Relaxed point defects in SrFe3P3O12 (Imma)

Each is one defect in a periodic cell, named by the atoms that it adds and removes. Nearby atoms may have rearranged, and its site needn't be the most stable one. Unless it was free, the lattice is the bulk crystal's, which may come from another functional.

One interstitial O atom (Fe12O49P12Sr4), relaxed in r2SCAN+U with the lattice free:
77
Lattice="0.0198 -0.0044 -6.4983 10.4786 0.0005 -0.032 -0.001 -13.6483 -0.0088" pbc="T T T"
O 3.168 -11.789 -6.355
Fe 10.478 -6.82 -6.415
O 7.465 -11.757 -6.089
O 0.115 -11.294 -6.075
O 10.442 -8.845 -6.1
O 3.097 -8.624 -6.064
O 7.45 -8.666 -6.024
P 10.445 -3.522 -5.868
Sr 5.324 -10.261 -5.847
O 1.59 -13.583 -5.46
O 9.135 -13.563 -5.287
P 2.754 -12.611 -5.124
O 1.526 -6.791 -5.12
O 9.046 -6.828 -5.078
O 1.3 -3.356 -5.057
Fe 2.749 -1.797 -5.149
P 7.944 -12.643 -4.928
Fe 2.655 -4.959 -4.856
O 4.144 -3.444 -4.912
Fe 8.02 -1.779 -4.947
O 3.912 -13.608 -4.777
P 2.703 -7.764 -4.846
P 7.879 -7.836 -4.818
Fe 7.921 -5.043 -4.769
O 9.35 -3.545 -4.767
O 6.586 -3.409 -4.8
O 3.865 -6.758 -4.574
O 6.78 -0.013 -4.615
O 6.723 -6.807 -4.536
O 2.421 -11.678 -3.953
P 5.323 -3.389 -3.919
Sr 10.478 -10.431 -3.764
O 8.281 -11.783 -3.7
O 5.269 -8.959 -3.565
O 8.251 -8.705 -3.626
O 2.348 -8.632 -3.634
O 5.242 -11.48 -3.521
Fe 5.28 -0.038 -3.352
Fe 5.307 -6.723 -3.242
O 2.595 -2.075 -3.094
O 5.318 -2.115 -3.059
O 5.275 -4.632 -2.995
O 8.248 -1.81 -2.85
O 2.192 -5.024 -2.802
P 5.232 -10.202 -2.684
O 8.291 -4.969 -2.723
Sr 0.103 -3.197 -2.547
O 3.529 -13.574 -2.105
O 6.625 -13.605 -1.963
Fe 2.559 -11.847 -1.878
O 3.791 -6.888 -1.913
O 6.686 -6.814 -1.861
O 0.821 -12.25 -1.827
O 3.919 -10.167 -1.808
P 2.696 -1.256 -1.818
O 6.388 -10.207 -1.663
P 7.815 -0.961 -1.662
Fe 7.844 -11.816 -1.647
Fe 2.666 -8.554 -1.601
Fe 7.849 -8.615 -1.583
P 2.624 -5.844 -1.605
P 7.891 -5.84 -1.551
O 9.279 -10.172 -1.469
O 8.951 -13.587 -1.386
O 1.244 -9.838 -1.435
O 1.252 -0.978 -1.441
O 1.506 -6.918 -1.289
O 9.029 -6.882 -1.279
Sr 5.415 -3.441 -0.677
O 3.395 -1.95 -0.639
P 0.011 -10.065 -0.482
O 7.382 -1.798 -0.463
Fe 0.156 -13.323 -0.397
O 3.059 -5.009 -0.426
O 7.491 -5.013 -0.338
O 10.114 -2.394 -0.305
O 0.012 -4.843 -0.131
